Relaxed structures: R-3m CuGaO2(01-12) on F-43m ZnSe(110)

4 cells of CuGaO2(01-12) on 3 of ZnSe(110), with [2-1-10] along [001]; the film is strained by +0.2% and −4.7% in the plane and +1.9% along its normal. The learned potential PET-MAD placed the film on the substrate, for up to three pairs of terminations. DFT then relaxed up to 6 Å on each side of the interface, with the rest of the substrate held and the rest of the film rigid, and the same atoms of each slab alone.

The interface (36 Cu, 36 Ga, 72 O, 30 Se and 30 Zn atoms), relaxed in r2SCAN+rVV10:
204
Lattice="0 5.6447 0 -11.9743 0 0 0 0 56" pbc="T T F"
Se -7.986 4.357 7.369
Se -3.995 4.357 7.369
Se -0.003 4.357 7.369
Zn -9.983 3.236 8.002
Zn -5.992 3.236 8.002
Zn -2 3.236 8.002
Zn -7.982 5.633 9.438
Zn -3.991 5.633 9.438
Zn 0.001 5.633 9.438
Se -9.979 1.408 9.539
Se -5.988 1.408 9.539
Se -1.996 1.408 9.539
Zn -9.977 2.833 11.538
Zn -5.986 2.833 11.538
Zn -1.994 2.833 11.538
Se -7.982 4.252 11.494
Se -3.991 4.252 11.494
Se 0 4.252 11.494
Zn -7.983 0 13.507
Zn -3.991 0 13.507
Zn 0 0 13.507
Se -9.979 1.411 13.507
Se -5.987 1.411 13.507
Se -1.996 1.411 13.507
Zn -9.979 2.822 15.503
Zn -5.987 2.822 15.503
Zn -1.996 2.822 15.503
Se -7.983 4.234 15.503
Se -3.991 4.234 15.503
Se 0 4.234 15.503
Zn -7.983 0 17.499
Zn -3.991 0 17.499
Zn 0 0 17.499
Se -9.979 1.411 17.499
Se -5.987 1.411 17.499
Se -1.996 1.411 17.499
Zn -9.979 2.822 19.495
Zn -5.987 2.822 19.495
Zn -1.996 2.822 19.495
Se -7.983 4.234 19.495
Se -3.991 4.234 19.495
Se 0 4.234 19.495
Zn -7.964 0.093 21.381
Se -10.03 1.37 21.417
Se -5.921 1.404 21.462
Zn -0.068 5.612 21.524
Se -2.002 1.462 21.568
Zn -3.932 5.598 21.561
Se -7.991 4.128 23.198
Zn -10.044 2.824 23.353
Zn -5.903 2.904 23.397
Se -0.014 4.25 23.573
Zn -1.989 2.772 23.695
Se -3.947 4.285 23.671
Zn -8.077 0.261 24.669
Se -6.193 1.482 25.316
Zn -11.751 0.226 25.391
Se -9.811 1.609 25.386
Zn -4.164 0.218 25.624
Se -1.957 1.379 25.71
O -11.28 5.613 27.462
O -5.071 5.614 27.567
O -11.217 2.833 27.673
O -5.115 2.866 27.689
Ga -6.282 1.439 28.026
Cu -9.418 5.636 28.012
Cu -9.415 2.839 28.142
Ga -0.372 1.432 28.157
Ga -6.232 4.242 28.207
Cu -3.404 2.87 28.287
Ga -0.276 4.226 28.29
Cu -3.387 5.598 28.314
O -7.565 0.006 28.46
O -7.592 2.846 28.558
O -1.617 2.854 28.716
O -1.587 5.635 28.705
O -5.919 1.41 30.037
O -11.888 1.412 30.106
O -5.908 4.259 30.115
O -11.867 4.252 30.178
Ga -7.132 0.025 30.595
Cu -10.119 1.421 30.604
Cu -4.15 1.42 30.612
Ga -7.142 2.823 30.571
Ga -1.147 2.825 30.648
Cu -10.098 4.247 30.649
Ga -1.142 0.018 30.657
Cu -4.133 4.247 30.657
O -8.357 1.42 31.131
O -8.336 4.25 31.133
O -2.383 1.421 31.178
O -2.366 4.246 31.186
O -6.638 2.832 32.548
O -6.637 0.017 32.558
O -0.646 0.016 32.583
O -0.645 2.831 32.576
Cu -10.854 0.012 33.108
Cu -4.867 0.012 33.108
Ga -7.861 1.423 33.11
Ga -1.874 1.423 33.11
Cu -10.854 2.834 33.108
Cu -4.867 2.834 33.108
Ga -7.861 4.246 33.11
Ga -1.874 4.246 33.11
O -9.088 0.007 33.657
O -3.101 0.007 33.657
O -9.088 2.829 33.657
O -3.101 2.829 33.657
O -7.369 1.431 35.067
O -1.382 1.431 35.067
O -7.369 4.253 35.067
O -1.382 4.253 35.067
Ga -8.595 0.012 35.612
Ga -2.608 0.012 35.612
Cu -11.588 1.423 35.61
Cu -5.601 1.423 35.61
Ga -8.595 2.835 35.612
Ga -2.608 2.835 35.612
Cu -11.588 4.245 35.61
Cu -5.601 4.245 35.61
O -9.822 1.418 36.16
O -3.835 1.418 36.16
O -9.822 4.241 36.16
O -3.835 4.241 36.16
O -8.103 0.019 37.569
O -2.116 0.019 37.569
O -8.103 2.842 37.569
O -2.116 2.842 37.569
Cu -6.335 0.012 38.113
Cu -0.348 0.012 38.113
Ga -9.329 1.423 38.115
Ga -3.342 1.423 38.115
Cu -6.335 2.834 38.113
Cu -0.348 2.834 38.113
Ga -9.329 4.246 38.115
Ga -3.342 4.246 38.115
O -10.556 0.007 38.662
O -4.569 0.007 38.662
O -10.556 2.829 38.662
O -4.569 2.829 38.662
O -8.838 1.431 40.072
O -2.85 1.431 40.072
O -8.838 4.253 40.072
O -2.85 4.253 40.072
Ga -10.064 0.012 40.617
Ga -4.077 0.012 40.617
Cu -7.069 1.423 40.615
Cu -1.082 1.423 40.615
Ga -10.064 2.835 40.617
Ga -4.077 2.835 40.617
Cu -7.069 4.245 40.615
Cu -1.082 4.245 40.615
O -11.291 1.418 41.165
O -5.304 1.418 41.165
O -11.291 4.241 41.165
O -5.304 4.241 41.165
O -9.572 0.019 42.574
O -3.585 0.019 42.574
O -9.572 2.842 42.574
O -3.585 2.842 42.574
Cu -7.804 0.012 43.118
Cu -1.817 0.012 43.118
Ga -10.798 1.423 43.12
Ga -4.811 1.423 43.12
Cu -7.804 2.834 43.118
Cu -1.817 2.834 43.118
Ga -10.798 4.246 43.12
Ga -4.811 4.246 43.12
O -6.038 0.007 43.667
O -0.051 0.007 43.667
O -6.038 2.829 43.667
O -0.051 2.829 43.667
O -10.3 1.42 45.072
O -4.313 1.42 45.072
O -10.3 4.242 45.072
O -4.313 4.242 45.072
Ga -11.506 0.01 45.626
Ga -5.519 0.01 45.626
Cu -8.532 1.417 45.571
Cu -2.545 1.417 45.571
Ga -11.506 2.832 45.626
Ga -5.519 2.832 45.626
Cu -8.532 4.239 45.571
Cu -2.545 4.239 45.571
O -6.764 1.42 46.091
O -0.777 1.42 46.091
O -6.764 4.243 46.091
O -0.777 4.243 46.091
O -11.103 0.008 47.642
O -5.116 0.008 47.642
O -11.103 2.83 47.642
O -5.116 2.83 47.642
Ga -6.474 1.422 48.021
Ga -0.487 1.422 48.021
Ga -6.474 4.244 48.021
Ga -0.487 4.244 48.021
Cu -9.281 0.007 48.052
Cu -3.294 0.007 48.052
Cu -9.281 2.829 48.052
Cu -3.294 2.829 48.052
O -7.52 0.011 48.639
O -1.532 0.011 48.639
O -7.52 2.833 48.639
O -1.532 2.833 48.639

The strained slab of R-3m CuGaO2(01-12) alone (36 Cu, 36 Ga and 72 O atoms), relaxed in r2SCAN+rVV10:
144
Lattice="0 5.6447 0 -11.9743 0 0 0 0 34.56" pbc="T T F"
O -11.132 0.016 6.766
O -5.145 0.017 6.766
O -11.132 2.839 6.766
O -5.145 2.839 6.766
Cu -9.374 0.016 7.348
Cu -3.387 0.016 7.348
Cu -9.374 2.839 7.348
Cu -3.387 2.839 7.348
Ga -6.193 1.428 7.375
Ga -0.206 1.428 7.376
Ga -6.193 4.25 7.376
Ga -0.206 4.25 7.376
O -7.554 0.016 7.754
O -1.567 0.017 7.754
O -7.554 2.839 7.754
O -1.567 2.838 7.753
O -11.887 1.428 9.301
O -5.901 1.427 9.301
O -11.887 4.25 9.302
O -5.9 4.251 9.301
Ga -7.146 0.017 9.773
Ga -1.159 0.017 9.772
Cu -10.122 1.428 9.828
Cu -4.135 1.427 9.827
Ga -7.146 2.839 9.772
Ga -1.159 2.839 9.772
Cu -10.122 4.25 9.827
Cu -4.135 4.25 9.828
O -8.354 1.428 10.321
O -2.367 1.428 10.321
O -8.354 4.25 10.321
O -2.366 4.25 10.321
O -6.636 0.018 11.73
O -0.649 0.018 11.73
O -6.636 2.84 11.73
O -0.649 2.84 11.73
Cu -10.852 0.016 12.272
Cu -4.865 0.016 12.272
Ga -7.859 1.428 12.274
Ga -1.872 1.428 12.274
Cu -10.852 2.839 12.272
Cu -4.865 2.839 12.272
Ga -7.859 4.251 12.274
Ga -1.872 4.251 12.274
O -9.086 0.012 12.822
O -3.099 0.012 12.822
O -9.086 2.834 12.822
O -3.099 2.834 12.822
O -7.367 1.435 14.231
O -1.38 1.435 14.231
O -7.367 4.258 14.231
O -1.38 4.258 14.231
Ga -8.594 0.017 14.777
Ga -2.606 0.017 14.777
Cu -11.586 1.428 14.774
Cu -5.599 1.428 14.774
Ga -8.594 2.839 14.777
Ga -2.606 2.839 14.777
Cu -11.586 4.25 14.774
Cu -5.599 4.25 14.774
O -9.82 1.423 15.324
O -3.833 1.423 15.324
O -9.82 4.245 15.324
O -3.833 4.245 15.324
O -8.101 0.024 16.733
O -2.114 0.024 16.733
O -8.101 2.846 16.733
O -2.114 2.846 16.733
Cu -6.334 0.016 17.277
Cu -0.346 0.016 17.277
Ga -9.328 1.428 17.279
Ga -3.341 1.428 17.279
Cu -6.334 2.839 17.277
Cu -0.346 2.839 17.277
Ga -9.328 4.251 17.279
Ga -3.341 4.251 17.279
O -10.555 0.012 17.827
O -4.568 0.012 17.827
O -10.555 2.834 17.827
O -4.568 2.834 17.827
O -8.836 1.435 19.236
O -2.849 1.435 19.236
O -8.836 4.258 19.236
O -2.849 4.258 19.236
Ga -10.062 0.017 19.782
Ga -4.075 0.017 19.782
Cu -7.068 1.428 19.779
Cu -1.081 1.428 19.779
Ga -10.062 2.839 19.782
Ga -4.075 2.839 19.782
Cu -7.068 4.25 19.779
Cu -1.081 4.25 19.779
O -11.289 1.423 20.329
O -5.302 1.423 20.329
O -11.289 4.245 20.329
O -5.302 4.245 20.329
O -9.57 0.024 21.738
O -3.583 0.024 21.738
O -9.57 2.846 21.738
O -3.583 2.846 21.738
Cu -7.802 0.016 22.282
Cu -1.815 0.016 22.282
Ga -10.796 1.428 22.284
Ga -4.809 1.428 22.284
Cu -7.802 2.839 22.282
Cu -1.815 2.839 22.282
Ga -10.796 4.251 22.284
Ga -4.809 4.251 22.284
O -6.036 0.012 22.832
O -0.049 0.012 22.832
O -6.036 2.834 22.832
O -0.049 2.834 22.832
O -10.298 1.425 24.237
O -4.311 1.425 24.237
O -10.298 4.247 24.237
O -4.311 4.247 24.237
Cu -8.53 1.422 24.735
Cu -2.543 1.422 24.735
Cu -8.53 4.244 24.735
Cu -2.543 4.244 24.735
Ga -11.504 0.014 24.791
Ga -5.517 0.014 24.791
Ga -11.504 2.837 24.791
Ga -5.517 2.837 24.791
O -6.762 1.425 25.256
O -0.775 1.425 25.256
O -6.762 4.247 25.256
O -0.775 4.247 25.256
O -11.101 0.013 26.806
O -5.114 0.013 26.806
O -11.101 2.835 26.806
O -5.114 2.835 26.806
Cu -9.279 0.012 27.216
Cu -3.292 0.012 27.216
Ga -6.473 1.427 27.185
Ga -0.485 1.427 27.185
Cu -9.279 2.834 27.216
Cu -3.292 2.834 27.216
Ga -6.473 4.249 27.185
Ga -0.485 4.249 27.185
O -7.518 0.015 27.803
O -1.531 0.015 27.803
O -7.518 2.838 27.803
O -1.531 2.838 27.803
